Relaxed crystal structures

Pd2AuBi (Fm-3m), relaxed in r2SCAN:
{"group": "Fm-3m", "cell": {"a": 6.631}, "sites": [["Pd", "8c", 0.25, 0.25, 0.25], ["Au", "4a", 0, 0, 0], ["Bi", "4b", 0.5, 0.5, 0.5]]}

Li2PdBi (F-43m), relaxed in r2SCAN:
{"group": "F-43m", "cell": {"a": 6.519}, "sites": [["Bi", "4a", 0, 0, 0], ["Pd", "4c", 0.25, 0.25, 0.25], ["Li", "4b", 0.5, 0.5, 0.5], ["Li", "4d", 0.75, 0.75, 0.75]]}

Li3Pd2Bi2 (P-4m2), relaxed in r2SCAN:
{"group": "P-4m2", "cell": {"a": 4.515, "c": 6.503}, "sites": [["Li", "1a", 0, 0, 0], ["Pd", "1b", 0.5, 0.5, 0], ["Pd", "1d", 0, 0, 0.5], ["Bi", "2g", 0, 0.5, 0.26], ["Li", "2g", 0, 0.5, 0.73]]}

PdBi (P63/mmc), relaxed in r2SCAN:
{"group": "P6_3/mmc", "cell": {"a": 4.264, "c": 5.747}, "sites": [["Pd", "2a", 0, 0, 0], ["Bi", "2c", "1/3", "2/3", 0.25]]}

Li4Pd3Bi3 (I-4m2), relaxed in r2SCAN:
{"group": "I-4m2", "cell": {"a": 4.499, "c": 19.38}, "sites": [["Li", "2a", 0, 0, 0], ["Pd", "2b", 0, 0, 0.5], ["Pd", "4e", 0, 0, 0.1673], ["Bi", "4f", 0, 0.5, 0.0878], ["Bi", "2d", 0, 0.5, 0.75], ["Li", "2c", 0, 0.5, 0.25], ["Li", "4f", 0, 0.5, 0.9091]]}

Li3Pd2Bi2 (R3m), relaxed in r2SCAN:
{"group": "R3m", "cell": {"a": 4.571, "c": 21.958}, "sites": [["Bi", "3a", 0, 0, 0], ["Bi", "3a", 0, 0, 0.5103], ["Pd", "3a", 0, 0, 0.1268], ["Pd", "3a", 0, 0, 0.6365], ["Li", "3a", 0, 0, 0.2503], ["Li", "3a", 0, 0, 0.7694], ["Li", "3a", 0, 0, 0.3818]]}

Li3Pd2Bi2 (R3m), relaxed in PBEsol:
{"group": "R3m", "cell": {"a": 4.542, "c": 21.749}, "sites": [["Bi", "3a", 0, 0, 0], ["Bi", "3a", 0, 0, 0.5114], ["Pd", "3a", 0, 0, 0.1273], ["Pd", "3a", 0, 0, 0.6378], ["Li", "3a", 0, 0, 0.2514], ["Li", "3a", 0, 0, 0.7693], ["Li", "3a", 0, 0, 0.3826]]}
